Relaxed structures from a DFT study of B on O's site in HfZrO4 (P-1)

They can include metastable forms and reference structures, such as a clean host or a free molecule. Learned potentials proposed many of the starting structures, and made any amorphous part.

A periodic cell (BHf12O47Zr12, charge +3), relaxed in r2SCAN:
72
Lattice="-6.0065 5.1987 -5.2178 -6.0416 -5.2094 -5.2139 -3.3502 0.0228 10.493" pbc="T T T"
O -8.493 -0.774 -6.898
Zr -10.333 0.119 -6.759
Hf -7.323 -2.37 -6.26
O -9.286 2.037 -6.267
O -10.967 -1.307 -5.288
O -6.285 -3.934 -5.128
O -11.352 1.281 -5.085
O -6.288 1.303 -5.115
O -8.088 3.389 -4.415
O -8.098 -1.771 -4.344
Hf -9.84 -2.788 -4.068
Hf -9.847 2.417 -4.054
Zr -7.002 -0.172 -3.706
Zr -12.061 -0.226 -3.649
O -8.708 0.825 -3.527
O -10.451 -1.342 -2.663
O -5.329 3.844 -2.691
O -5.911 -3.904 -2.506
O -5.862 1.364 -2.504
O -4.904 -1.64 -2.397
O -10.921 1.354 -2.436
O -7.494 -0.846 -1.795
O -7.667 4.323 -1.789
O -2.688 -0.988 -1.713
O -12.783 -0.871 -1.748
Zr -14.507 0.249 -1.483
Zr -9.373 0.193 -1.464
Zr -4.274 0.468 -1.478
B -3.836 -1.875 -1.377
Hf -6.527 -2.481 -1.032
Hf -6.537 2.84 -1.047
O -8.229 -3.459 -0.77
O -8.208 1.728 -0.776
O -3.033 1.829 -0.786
O -9.996 -1.268 -0.047
O -5.379 1.239 0.149
O -10.511 1.272 0.167
O -7.116 -1.75 0.827
O -7.248 3.479 0.838
O -12.324 -1.745 0.901
Hf -8.972 2.413 1.126
Hf -8.95 -2.802 1.154
Zr -0.938 -0.212 1.52
Zr -11.145 -0.199 1.597
Zr -6.106 -0.14 1.621
O -7.771 -4.303 1.831
O -12.929 0.802 1.825
O -2.67 0.857 1.789
O -7.812 0.897 1.857
O -4.49 -1.331 2.457
O -9.552 -1.346 2.602
O -9.652 3.89 2.572
O -10.113 -3.83 2.774
O -10.078 1.383 2.792
O -4.956 1.39 2.772
O -6.751 -0.832 3.522
Zr -3.381 0.231 3.719
Zr -8.487 0.232 3.796
Hf -5.586 -2.385 4.176
Hf -10.565 2.821 4.208
Hf -5.57 2.841 4.196
O -7.303 -3.442 4.446
O -7.301 1.775 4.48
O -4.024 -1.264 5.124
O -9.108 3.957 5.165
O -9.123 -1.236 5.291
O -4.477 1.292 5.382
O -6.312 -1.754 6.095
Hf -8.024 -2.88 6.328
Hf -8.019 2.441 6.354
Zr -5.158 -0.181 6.736
O -6.879 0.907 7.092

A periodic cell (BHf12O47Zr12, charge -2, atomic moments summing to 0.7 μB), relaxed in r2SCAN:
72
Lattice="-6.0065 5.1987 -5.2178 -6.0416 -5.2094 -5.2139 -3.3502 0.0228 10.493" pbc="T T T"
O -8.538 -0.886 -7.018
Zr -10.265 0.236 -6.701
Hf -7.356 -2.381 -6.31
Hf -7.362 2.816 -6.291
O -9.036 1.703 -5.98
O -10.905 -1.272 -5.315
O -6.275 -3.935 -5.099
O -11.409 1.211 -5.068
O -6.239 1.253 -5.128
O -8.103 -1.747 -4.422
O -8.011 3.39 -4.331
Hf -9.831 -2.834 -4.118
Hf -9.824 2.39 -4.048
Zr -12.044 -0.228 -3.677
Zr -6.917 -0.238 -3.702
O -8.652 0.794 -3.403
O -5.345 -1.352 -2.763
O -10.477 -1.369 -2.702
O -5.294 3.855 -2.715
O -5.812 -3.845 -2.477
O -5.873 1.396 -2.526
O -10.97 1.342 -2.439
O -7.681 -0.912 -1.799
O -2.474 -0.854 -1.795
O -7.607 4.369 -1.752
O -12.776 -0.87 -1.744
Zr -14.504 0.231 -1.468
Zr -9.348 0.213 -1.49
Zr -4.271 0.321 -1.528
Hf -6.451 2.835 -1.073
Hf -6.46 -2.356 -1.02
O -8.19 1.772 -0.799
O -3.027 1.776 -0.792
O -8.218 -3.487 -0.732
O -10.055 -1.273 -0.086
B -4.767 -1.232 -0.092
O -5.413 1.423 0.128
O -10.494 1.287 0.164
O -12.371 -1.717 0.84
O -7.319 -1.696 0.835
O -7.22 3.495 0.828
Hf -8.945 -2.814 1.115
Hf -8.925 2.396 1.13
Zr -5.965 -0.236 1.474
Zr -0.892 -0.22 1.542
Zr -11.168 -0.208 1.561
O -7.77 -4.31 1.849
O -7.776 0.886 1.8
O -2.588 0.902 1.833
O -12.876 0.907 1.858
O -9.597 -1.338 2.532
O -9.532 3.857 2.546
O -4.401 -1.374 2.619
O -4.913 1.363 2.744
O -10.084 -3.832 2.776
O -10.08 1.379 2.773
O -6.756 -0.894 3.458
Zr -8.457 0.233 3.71
Zr -3.356 0.234 3.742
Hf -5.578 -2.373 4.183
Hf -5.561 2.824 4.156
O -7.295 1.777 4.417
O -7.3 -3.463 4.472
O -9.131 -1.272 5.13
O -4.013 -1.255 5.176
O -9.113 3.948 5.153
O -4.515 1.294 5.367
O -6.333 -1.735 6.078
Hf -8.055 2.413 6.332
Hf -8.065 -2.798 6.371
Zr -5.149 -0.21 6.793
O -6.87 0.902 6.973

A periodic cell (BHf12O47Zr12, atomic moments summing to 0.7 μB), relaxed in r2SCAN:
72
Lattice="-6.0065 5.1987 -5.2178 -6.0416 -5.2094 -5.2139 -3.3502 0.0228 10.493" pbc="T T T"
O -8.549 -0.843 -6.992
Zr -10.337 0.314 -6.786
Hf -7.404 -2.384 -6.3
O -8.957 1.753 -5.936
O -10.971 -1.24 -5.296
O -6.289 -3.904 -5.107
O -6.239 1.308 -5.058
O -11.359 1.315 -5.025
O -8.163 -1.717 -4.423
O -8.106 3.517 -4.439
Hf -9.85 -2.793 -4.095
Hf -4.718 -2.785 -4.046
Hf -9.814 2.413 -4.008
Zr -6.987 -0.219 -3.696
Zr -12.048 -0.201 -3.649
O -8.659 0.923 -3.356
O -5.428 -1.223 -2.774
O -10.487 -1.321 -2.68
O -5.328 3.881 -2.696
O -6.029 -3.873 -2.534
O -10.965 1.379 -2.405
O -5.848 1.407 -2.443
O -2.819 -1.334 -1.828
O -7.692 -0.891 -1.788
O -7.679 4.299 -1.799
O -12.8 -0.868 -1.729
Zr -9.359 0.222 -1.443
Zr -4.376 0.231 -1.445
B -3.765 -2.383 -1.336
Hf -6.317 -2.335 -1.064
Hf -6.48 2.873 -1.042
O -3.045 1.683 -0.767
O -8.155 -3.472 -0.736
O -8.179 1.748 -0.717
O -10.038 -1.267 -0.054
O -10.511 1.307 0.208
O -5.361 1.315 0.176
O -7.146 -1.734 0.829
O -12.334 -1.751 0.9
O -7.255 3.525 0.855
Hf -8.898 -2.787 1.106
Hf -8.956 2.421 1.139
Zr -0.908 -0.178 1.524
Zr -6.082 -0.147 1.541
Zr -11.167 -0.208 1.598
O -12.931 0.846 1.808
O -2.662 0.904 1.827
O -7.762 -4.27 1.89
O -7.791 0.92 1.862
O -9.569 -1.344 2.547
O -4.485 -1.298 2.455
O -9.652 3.912 2.594
O -10.122 -3.847 2.791
O -10.049 1.386 2.824
O -4.948 1.408 2.787
O -6.776 -0.864 3.473
Zr -3.33 0.292 3.739
Zr -8.484 -4.895 3.784
Zr -8.478 0.215 3.79
Hf -5.608 -2.356 4.192
Hf -5.583 2.85 4.193
Hf -10.51 2.835 4.262
O -7.309 -3.418 4.511
O -7.285 1.744 4.516
O -4.03 -1.245 5.139
O -9.185 -1.251 5.162
O -9.063 3.973 5.194
O -4.474 1.297 5.392
O -6.357 -1.68 6.067
Hf -8.004 2.41 6.432
Zr -5.153 -0.173 6.753
O -6.862 0.88 7.15

A periodic cell (BHf12O47Zr12, charge +2, atomic moments summing to 0.6 μB), relaxed in r2SCAN:
72
Lattice="-6.0065 5.1987 -5.2178 -6.0416 -5.2094 -5.2139 -3.3502 0.0228 10.493" pbc="T T T"
O -8.505 -0.862 -6.973
Zr -10.243 0.191 -6.725
Hf -7.341 2.788 -6.361
Hf -7.377 -2.411 -6.277
O -9.061 1.726 -5.989
O -10.944 -1.268 -5.3
O -6.289 -3.947 -5.093
O -11.407 1.295 -5.113
O -6.279 1.27 -5.117
O -8.31 3.668 -4.429
O -8.092 -1.818 -4.328
Hf -9.891 -2.755 -4.157
Hf -9.843 2.198 -4.128
Zr -12.123 -0.237 -3.675
Zr -6.884 -0.236 -3.679
Zr -6.754 4.989 -3.667
O -8.648 0.834 -3.425
O -10.508 -1.312 -2.704
O -5.284 3.825 -2.714
O -5.332 -1.391 -2.635
O -5.87 -3.878 -2.5
O -5.86 1.349 -2.504
O -10.957 1.444 -2.468
O -12.815 -0.888 -1.765
O -7.667 -0.857 -1.769
O -2.518 -0.902 -1.792
O -7.617 4.374 -1.806
Zr -14.549 0.206 -1.474
Zr -9.393 0.215 -1.474
Zr -4.257 0.209 -1.431
Hf -6.541 -2.384 -1.099
Hf -6.491 2.809 -1.091
O -8.237 -3.451 -0.825
O -8.226 1.765 -0.808
O -3.099 1.815 -0.822
O -10.034 -1.282 -0.074
O -5.476 1.366 0.095
O -10.526 1.26 0.164
O -7.164 -1.76 0.802
O -12.368 -1.732 0.849
O -7.26 3.502 0.8
Hf -8.953 -2.793 1.133
B -3.397 -0.528 1.051
Hf -8.948 2.386 1.102
Zr -6.04 -0.17 1.45
Zr -11.172 -0.231 1.576
O -2.731 0.663 1.624
O -7.796 -4.297 1.846
O -7.768 0.89 1.814
O -12.905 0.878 1.872
O -4.198 -1.188 2.193
O -9.556 -1.353 2.547
O -9.577 3.854 2.52
O -4.87 1.385 2.737
O -10.104 -3.838 2.791
O -10.053 1.364 2.769
O -6.638 -0.886 3.406
Zr -8.449 0.213 3.736
Zr -3.368 0.224 3.795
Hf -5.681 -2.443 4.25
Hf -5.569 2.828 4.168
O -7.347 -3.489 4.501
O -7.27 1.717 4.462
O -4.062 -1.284 5.074
O -9.125 -1.269 5.191
O -9.196 3.907 5.183
O -4.473 1.292 5.389
O -6.357 -1.75 6.1
Hf -8.075 -2.801 6.393
Hf -8.025 2.355 6.357
Zr -5.177 -0.196 6.793
O -6.886 0.87 7.082

A periodic cell (BHf12O47Zr12, charge +5), relaxed in r2SCAN:
72
Lattice="-6.0065 5.1987 -5.2178 -6.0416 -5.2094 -5.2139 -3.3502 0.0228 10.493" pbc="T T T"
O -8.445 -0.774 -6.898
Zr -10.242 0.096 -6.691
Hf -7.318 -2.385 -6.272
O -8.964 2.081 -5.818
O -10.949 -1.357 -5.278
O -6.224 -3.862 -5.086
O -11.32 1.212 -5.063
O -6.268 1.293 -5.119
O -8.103 -1.751 -4.358
Hf -9.822 -2.81 -4.104
Hf -10.049 2.206 -3.836
Zr -6.923 -0.24 -3.687
Zr -12.103 -0.3 -3.642
O -8.624 0.962 -3.36
O -10.485 -1.365 -2.669
O -5.304 -1.313 -2.663
O -5.233 3.934 -2.657
O -5.816 -3.839 -2.452
O -5.838 1.444 -2.533
O -11.025 1.278 -2.364
O -7.716 4.147 -2.025
O -12.854 -0.955 -1.775
O -7.641 -0.892 -1.783
O -2.619 -1.036 -1.6
Zr -4.314 0.455 -1.569
Zr -9.367 0.166 -1.418
Zr -14.463 0.289 -1.442
Hf -6.537 -2.394 -1.075
Hf -6.513 2.831 -1.071
B -3.448 -1.871 -0.904
O -8.146 -3.528 -0.785
O -3.034 1.795 -0.815
O -8.155 1.673 -0.731
O -4.554 -1.412 -0.215
O -10.008 -1.295 -0.041
O -5.372 1.219 0.111
O -10.486 1.284 0.19
O -7.295 3.559 0.727
O -7.065 -1.739 0.801
O -12.381 -1.645 0.855
Hf -8.898 -2.788 1.143
Hf -8.912 2.385 1.087
Zr -11.148 -0.197 1.593
Zr -6.06 -0.132 1.627
Zr -0.769 -0.009 1.614
O -2.626 0.784 1.721
O -7.735 -4.258 1.909
O -7.692 0.942 1.894
O -12.813 1.005 2.028
O -4.466 -1.39 2.528
O -9.542 -1.357 2.562
O -9.575 3.88 2.558
O -9.962 1.329 2.739
O -10.081 -3.856 2.802
O -4.884 1.346 2.77
O -6.722 -0.866 3.508
Zr -3.337 0.19 3.701
Zr -8.424 0.175 3.799
Hf -10.372 2.718 4.063
Hf -5.552 2.829 4.189
Hf -5.576 -2.375 4.26
O -7.3 1.772 4.508
O -7.247 -3.473 4.563
O -3.989 -1.251 5.143
O -9.116 -1.244 5.214
O -9.33 3.956 5.289
O -4.429 1.307 5.379
O -6.29 -1.657 6.134
Hf -7.986 -2.735 6.393
Hf -7.998 2.447 6.36
Zr -5.062 -0.12 6.729
O -6.808 0.959 7.112

A periodic cell (BHf12O47Zr12, charge +4, atomic moments summing to 0.5 μB), relaxed in r2SCAN:
72
Lattice="-6.0065 5.1987 -5.2178 -6.0416 -5.2094 -5.2139 -3.3502 0.0228 10.493" pbc="T T T"
O -8.472 -0.787 -6.909
Zr -10.273 0.117 -6.715
Hf -7.33 -2.386 -6.276
O -9.049 1.998 -5.987
O -10.947 -1.338 -5.285
O -6.249 -3.888 -5.09
O -11.299 1.244 -5.052
O -6.252 1.292 -5.094
O -8.103 -1.758 -4.36
Hf -9.826 -2.81 -4.096
Hf -9.935 2.265 -3.871
Zr -6.915 -0.254 -3.68
Zr -12.071 -0.266 -3.643
O -8.607 0.925 -3.377
O -10.462 -1.352 -2.671
O -5.307 -1.333 -2.679
O -5.267 3.903 -2.674
O -5.849 -3.862 -2.466
O -5.838 1.43 -2.511
O -10.967 1.316 -2.376
O -7.68 4.24 -1.899
O -12.809 -0.913 -1.756
O -7.625 -0.887 -1.769
O -2.636 -1.046 -1.655
Zr -4.32 0.441 -1.557
Zr -9.356 0.178 -1.419
Zr -14.458 0.286 -1.446
Hf -6.523 -2.416 -1.079
Hf -6.511 2.839 -1.051
B -3.444 -1.888 -0.933
O -8.165 -3.495 -0.773
O -3.041 1.785 -0.81
O -8.168 1.703 -0.731
O -4.555 -1.416 -0.245
O -9.999 -1.285 -0.041
O -5.374 1.217 0.126
O -10.488 1.29 0.201
O -7.067 -1.734 0.805
O -7.26 3.527 0.793
O -12.343 -1.683 0.879
Hf -8.902 -2.786 1.146
Hf -8.919 2.395 1.117
Zr -11.145 -0.192 1.599
Zr -6.066 -0.141 1.636
Zr -0.839 -0.116 1.557
O -2.638 0.817 1.756
O -7.73 -4.262 1.889
O -7.722 0.921 1.892
O -12.853 0.946 1.957
O -4.461 -1.366 2.534
O -9.545 -1.351 2.568
O -9.585 3.882 2.579
O -10.08 -3.849 2.796
O -9.993 1.35 2.781
O -4.906 1.366 2.777
O -6.729 -0.861 3.513
Zr -3.344 0.215 3.718
Zr -8.437 0.191 3.803
Hf -5.57 -2.375 4.248
Hf -10.391 2.755 4.152
Hf -5.549 2.839 4.193
O -7.262 -3.452 4.534
O -7.29 1.774 4.504
O -9.127 -1.251 5.204
O -3.99 -1.251 5.158
O -9.179 3.973 5.239
O -4.436 1.302 5.388
O -6.304 -1.674 6.127
Hf -8.014 -2.769 6.384
Hf -7.984 2.448 6.372
Zr -5.077 -0.145 6.74
O -6.813 0.944 7.117

A periodic cell (BHf12O47Zr12, charge +5), relaxed in r2SCAN:
72
Lattice="-6.0065 5.1987 -5.2178 -6.0416 -5.2094 -5.2139 -3.3502 0.0228 10.493" pbc="T T T"
O -8.57 -0.789 -7.195
Zr -10.315 0.128 -6.589
Hf -7.468 -2.326 -6.311
Hf -7.418 2.817 -6.294
O -9.087 1.704 -6.066
O -10.961 -1.27 -5.253
O -6.358 -3.81 -5.206
O -6.235 1.336 -5.085
O -11.402 1.279 -5.049
O -8.201 -1.611 -4.494
O -8.12 3.501 -4.437
Hf -4.881 -2.639 -4.17
Hf -9.835 -2.803 -4.103
Hf -9.821 2.425 -4.117
Hf -4.775 2.415 -4.099
Zr -6.984 -0.154 -3.682
Zr -12.052 -0.141 -3.631
O -8.674 0.937 -3.356
O -10.554 -1.35 -2.659
O -5.394 -1.308 -2.715
O -5.278 3.879 -2.697
O -5.554 -3.871 -2.586
O -5.851 1.396 -2.477
O -10.982 1.35 -2.399
O -7.7 -0.936 -1.815
O -2.542 -0.851 -1.84
O -7.599 4.302 -1.819
O -12.79 -0.809 -1.547
Zr -9.339 0.228 -1.464
Zr -4.266 0.254 -1.492
Hf -6.455 -2.36 -1.057
Hf -6.464 2.81 -1.03
O -3.096 1.796 -0.806
O -8.089 -3.56 -0.689
O -8.151 1.738 -0.709
B -12.81 -0.293 -0.277
O -4.901 -1.271 -0.103
O -13.2 1.018 -0.127
O -10.02 -1.323 -0.029
O -10.45 1.27 0.193
O -5.369 1.294 0.163
O -12.497 -1.181 0.742
O -7.231 -1.681 0.782
O -7.239 3.581 0.896
Hf -8.886 -2.822 1.104
Hf -8.873 2.433 1.145
Zr -6.021 -0.225 1.543
Zr -0.897 -0.204 1.519
Zr -10.805 -0.192 1.659
O -7.717 0.923 1.918
O -2.531 0.983 1.858
O -7.729 -4.172 2.095
O -4.43 -1.358 2.538
O -9.619 3.911 2.525
O -9.466 -1.349 2.593
O -10.241 -3.77 2.68
O -4.877 1.324 2.746
O -10.024 1.386 2.805
O -6.757 -0.962 3.512
Zr -8.87 -4.929 3.646
Zr -3.277 0.205 3.725
Zr -8.365 0.3 3.824
Hf -5.422 2.691 4.129
Hf -5.459 -2.368 4.181
O -7.199 1.835 4.547
O -4.037 -1.276 5.145
O -9.168 -1.218 5.176
O -9.158 4.003 5.157
O -4.452 1.29 5.336
O -6.401 -1.864 6.046
Zr -5.26 -0.207 6.729
O -6.897 0.969 7.04

A periodic cell (BHf12O47Zr12, charge -1), relaxed in r2SCAN:
72
Lattice="-6.0065 5.1987 -5.2178 -6.0416 -5.2094 -5.2139 -3.3502 0.0228 10.493" pbc="T T T"
O -8.558 -0.907 -7.134
Zr -10.097 0.493 -7.012
Hf -7.41 -2.383 -6.354
Hf -7.502 2.667 -6.38
O -8.889 1.416 -5.649
O -10.959 -1.29 -5.287
O -6.408 -3.973 -5.178
O -11.396 1.339 -5.111
O -6.216 1.279 -5.073
O -8.171 3.465 -4.465
O -8.129 -1.715 -4.44
Hf -9.862 -2.784 -4.143
Hf -5.002 -2.809 -4.123
Hf -9.842 2.354 -4.076
Zr -12.028 -0.217 -3.718
Zr -6.977 -0.16 -3.698
O -8.614 0.964 -3.225
O -5.335 3.892 -2.764
O -10.457 -1.34 -2.697
O -5.428 -1.297 -2.731
O -6.004 -3.847 -2.575
O -5.809 1.4 -2.478
O -10.989 1.336 -2.44
O -12.782 -0.886 -1.789
O -7.671 -0.897 -1.764
O -2.516 -0.846 -1.78
O -7.689 4.277 -1.821
Zr -14.536 0.175 -1.478
Zr -4.26 0.219 -1.521
Zr -9.341 0.228 -1.433
Hf -6.488 -2.399 -1.062
Hf -6.419 2.878 -1.077
O -3.095 1.783 -0.86
O -8.195 -3.498 -0.773
O -8.128 1.725 -0.713
O -9.999 -1.307 -0.081
O -4.889 -1.291 -0.123
O -5.365 1.258 0.133
O -10.459 1.264 0.16
O -12.36 -1.669 0.828
O -7.219 -1.736 0.844
O -7.244 3.527 0.81
Hf -8.935 -2.844 1.115
Hf -8.876 2.379 1.143
Zr -0.957 -0.27 1.469
Zr -5.995 -0.228 1.542
Zr -11.062 -0.229 1.582
O -7.773 -4.324 1.836
O -7.662 0.88 1.849
O -2.688 0.867 1.782
B -12.403 1.898 2.083
O -4.456 -1.371 2.532
O -9.577 3.848 2.492
O -9.529 -1.396 2.555
O -10.129 -3.875 2.726
O -9.845 1.32 2.807
O -4.944 1.374 2.755
O -6.7 -0.895 3.57
Zr -3.38 0.212 3.713
Zr -8.405 0.241 3.805
Hf -5.62 -2.483 4.194
Hf -5.553 2.851 4.164
O -7.387 -3.476 4.48
O -7.247 1.772 4.472
O -4.126 -1.29 5.149
O -9.195 -1.233 5.135
O -9.156 3.9 5.119
O -4.477 1.276 5.363
O -6.273 -2.156 6.337
Hf -8.045 2.446 6.346
Zr -5.132 -0.215 6.801
O -6.903 0.815 6.99

A periodic cell (BHf24O95Zr24, charge -3), relaxed in r2SCAN:
144
Lattice="4.2063 -10.4216 -5.2528 -4.2767 -10.3946 5.2606 -6.9153 -0.0147 -10.4522" pbc="T T T"
Zr -3.438 -10.592 -14.16
O -2.654 -9.003 -12.915
O -4.315 -6.08 -12.251
O -4.312 -11.282 -12.234
Zr -0.897 -10.233 -12.152
Hf -3.158 -12.834 -11.535
Hf -3.141 -7.601 -11.537
O -4.915 -13.858 -11.279
O -4.896 -8.652 -11.26
O -6.803 -16.83 -10.596
O -6.722 -11.693 -10.573
O -1.59 -11.727 -10.562
O -6.703 -6.497 -10.562
O -6.674 -1.346 -10.548
O -2.076 -9.128 -10.332
O -3.906 -17.39 -9.651
O -3.91 -12.169 -9.635
O -3.89 -6.977 -9.621
Hf -5.688 -18.443 -9.416
Hf -5.631 -13.232 -9.367
Hf -0.475 -8.065 -9.419
Hf -5.619 -8.044 -9.364
Hf -5.514 -2.798 -9.358
Zr -2.722 -15.862 -8.96
Zr -2.691 -10.642 -8.971
Zr -7.869 -15.842 -8.93
Zr -7.845 -10.642 -8.921
Zr -2.683 -5.457 -8.948
Zr -7.806 -5.415 -8.92
O -4.456 -14.76 -8.685
O -4.45 -9.56 -8.674
O 0.703 -9.564 -8.695
O -4.468 -4.443 -8.694
O -6.24 -11.779 -7.968
O -1.107 -11.778 -7.971
O -1.099 -6.592 -7.977
O -6.285 -16.95 -7.942
O -6.248 -6.601 -7.939
O -6.292 -1.516 -7.853
O -6.751 -14.271 -7.725
O -1.621 -14.263 -7.742
O -6.76 -9.072 -7.724
O -1.603 -9.074 -7.736
O -6.721 -3.911 -7.704
O -3.42 -16.482 -7.025
O -3.407 -11.28 -7.025
O 1.705 -11.291 -7.04
O -3.392 -6.088 -7.009
O -8.493 -5.97 -6.975
O -8.486 -11.273 -6.937
Zr -5.164 -15.421 -6.754
Zr -0.02 -10.193 -6.766
Zr -5.159 -10.198 -6.746
Zr -5.139 -4.998 -6.744
Hf -2.282 -18.029 -6.327
Hf -7.355 -12.847 -6.291
Hf -2.26 -12.804 -6.326
Hf -7.398 -7.589 -6.312
Hf -2.228 -7.606 -6.32
O -9.264 -8.371 -6.239
O -4.009 -19.056 -6.056
O -3.968 -13.874 -6.058
O -9.131 -13.844 -6.053
O 1.128 -8.638 -6.086
O -3.953 -3.441 -6.075
O -3.939 -8.685 -6.04
O -0.705 -16.899 -5.359
O -5.781 -11.702 -5.372
O -0.685 -11.689 -5.354
O -0.679 -6.477 -5.356
O -5.831 -16.91 -5.324
O -5.793 -6.479 -5.335
O -6.268 -9.1 -5.156
O -6.249 -14.405 -5.132
O -1.161 -14.336 -5.128
O -1.152 -9.14 -5.116
O -6.262 -3.941 -5.101
O -1.132 -3.928 -5.122
O 2.108 -6.923 -4.453
O -3.027 -17.36 -4.424
O -3.002 -12.158 -4.42
O 2.141 -12.138 -4.435
O -2.989 -6.96 -4.416
O -2.95 -1.762 -4.413
O -7.902 -12.5 -4.315
Hf 0.438 -13.204 -4.165
Hf -4.69 -2.796 -4.153
Hf -4.752 -13.209 -4.133
Hf -4.726 -8.04 -4.146
Hf 0.437 -8.037 -4.149
B -9.132 -10.037 -3.891
Zr -1.837 -15.836 -3.728
Zr -7.072 -10.61 -3.746
Zr -1.812 -10.637 -3.707
Zr -1.799 -5.436 -3.714
O 1.56 -14.75 -3.472
O 1.597 -9.53 -3.454
O -3.57 -14.728 -3.439
O -3.538 -9.537 -3.429
O -3.534 -4.345 -3.447
O -0.253 -16.964 -2.755
O -5.262 -11.835 -2.652
O -0.231 -11.766 -2.741
O -5.338 -6.561 -2.731
O -0.219 -6.567 -2.734
O -0.758 -19.462 -2.518
O -5.893 -14.282 -2.489
O -0.74 -14.247 -2.504
O -0.725 -9.051 -2.5
O -5.841 -9.042 -2.503
O -0.715 -3.858 -2.497
O -2.569 -16.462 -1.812
O -2.522 -11.268 -1.777
O -2.52 -6.081 -1.783
O -7.579 -11.207 -1.734
Zr -4.288 -15.379 -1.514
Zr 0.838 -15.38 -1.532
Zr -4.293 -10.202 -1.526
Zr 0.897 -10.186 -1.547
Zr -4.255 -4.979 -1.511
Zr 0.872 -4.978 -1.517
Hf -1.388 -18 -1.118
Hf -6.48 -12.773 -1.076
Hf -1.368 -12.793 -1.081
Hf -1.357 -7.604 -1.073
Hf -1.319 -2.37 -1.066
O -3.095 -13.859 -0.794
O -3.071 -8.676 -0.786
O -3.052 -3.457 -0.811
O -4.909 -11.675 -0.055
O -0.447 -19.456 0.066
O -0.298 -14.304 0.125
O -5.393 -9.13 0.123
O -0.277 -9.133 0.12
O -0.221 -3.927 0.121
O -2.113 -12.164 0.841
O -2.09 -6.959 0.848
Hf -3.848 -13.209 1.127
Hf -3.806 -8.048 1.13
Zr -6.019 -10.619 1.575
O -2.688 -14.731 1.812
O -2.654 -9.575 1.824
O -4.457 -11.766 2.564
Zr -3.254 -10.146 3.901
